Relaxed point defects in MgMnO3 (R-3)

Each is one defect in a periodic cell, named by the atoms that it adds and removes. Nearby atoms may have rearranged, and its site needn't be the most stable one. Unless it was free, the lattice is the bulk crystal's, which may come from another functional.

One Mg vacancy (Mg25Mn26O78, net moment 76 μB), relaxed in r2SCAN+U:
129
Lattice="-2.4713 9.9875 4.5707 9.885 -2.8536 4.5707 7.4138 7.1339 -4.5707" pbc="T T T"
Mg 7.411 4.412 -1.942
Mg 5.053 8.504 -1.936
Mg 9.773 8.49 -1.941
O 4.28 4.205 -1.063
O 9.221 4.207 -1.06
O 11.518 5.884 -1.063
O 3.976 7.034 -1.059
O 9.046 10.162 -1.06
O 6.444 11.312 -1.064
O 6.529 5.869 -0.986
O 8.951 7 -0.986
O 6.76 8.532 -0.986
Mn 2.464 1.428 -0.136
Mn 4.936 5.71 -0.09
Mn 9.885 5.7 -0.09
Mn 14.832 5.703 -0.137
Mn 7.42 9.991 -0.091
Mn 4.95 14.271 -0.137
Mn 4.942 2.861 0.113
Mn 9.889 2.857 0.123
Mn 2.472 7.129 0.123
Mn 7.414 7.134 0.072
Mn 12.35 7.129 0.113
Mn 4.949 11.411 0.112
Mn 9.881 11.416 0.123
O 0.996 1.596 1.028
O 15.408 4.343 1.033
O 3.449 14.382 1.049
O 5.825 15.461 1.027
O 3.116 0.076 1.051
O 5.913 1.533 1.059
O 10.869 1.529 1.063
O 3.301 2.663 1.058
O 8.253 2.676 1.068
O 13.207 2.678 1.055
O 0.66 4.346 1.055
O 5.579 4.35 1.091
O 10.557 4.337 1.085
O 3.42 5.81 1.085
O 8.386 5.802 1.081
O 13.343 5.806 1.059
O 0.832 6.945 1.063
O 10.743 6.937 1.091
O 15.674 6.942 1.051
O 5.773 6.958 1.081
O 3.133 8.637 1.069
O 8.082 8.642 1.081
O 13.015 8.634 1.058
O 5.92 10.115 1.091
O 10.856 10.09 1.069
O 3.314 11.234 1.059
O 8.264 11.254 1.084
O 5.6 12.93 1.057
O 10.541 12.928 1.063
O 8.376 14.378 1.056
Mg 4.922 0.015 1.926
Mg 2.473 4.264 1.94
Mg 7.403 4.285 1.923
Mg 12.369 4.289 1.939
Mg 9.887 8.55 1.923
Mg 14.824 8.538 1.928
Mg 4.951 8.568 1.923
Mg 2.493 12.849 1.929
Mg 7.4 12.848 1.939
Mg 7.413 1.428 2.63
Mg 12.364 1.428 2.636
Mg -0.002 5.699 2.636
Mg 4.936 5.715 2.648
Mg 9.882 5.698 2.648
Mg 2.473 9.989 2.632
Mg 7.423 9.99 2.647
Mg 12.357 9.985 2.631
Mg 9.881 14.274 2.636
O 9.041 -1.244 3.485
O 6.438 -0.103 3.498
O 11.379 -0.106 3.476
O 4.246 1.341 3.502
O 9.225 1.346 3.494
O 6.569 3.027 3.5
O 11.522 3.028 3.506
O 3.966 4.18 3.507
O 8.909 4.171 3.507
O 1.804 5.629 3.506
O 6.748 5.626 3.507
O 11.696 5.625 3.507
O -0.839 7.319 3.476
O 4.1 7.321 3.507
O 9.053 7.312 3.507
O 14.013 7.286 3.502
O 1.496 8.459 3.495
O 6.441 8.464 3.507
O 11.392 8.456 3.501
O -0.656 9.913 3.484
O 4.28 9.919 3.5
O 9.232 9.911 3.507
O 14.168 9.904 3.496
O 1.637 11.598 3.497
O 6.58 11.597 3.507
O 11.522 11.599 3.495
O 8.916 12.745 3.506
O 13.855 12.733 3.485
O 3.983 12.775 3.502
O 11.704 14.189 3.477
Mn 4.929 2.846 4.444
Mn 9.883 2.847 4.446
Mn 2.466 7.14 4.446
Mn 7.414 7.134 4.447
Mn 12.369 7.126 4.444
Mn 4.943 11.431 4.443
Mn 9.891 11.415 4.447
Mn 9.885 -0.01 4.678
Mn 7.408 4.272 4.687
Mn -0.011 8.567 4.678
Mn 4.938 8.571 4.687
Mn 9.895 8.56 4.687
Mn 12.369 12.842 4.677
O 8.382 2.94 5.631
O 5.774 4.095 5.631
O 8.072 5.782 5.634
O 5.914 7.24 5.633
O 10.865 7.233 5.631
O 3.299 8.393 5.632
O 8.256 8.38 5.633
O 5.603 10.074 5.631
O 10.561 10.069 5.632
Mg 4.938 5.707 6.479
Mg 9.889 5.703 6.481
Mg 7.416 9.993 6.48
Mg 7.414 7.134 7.197
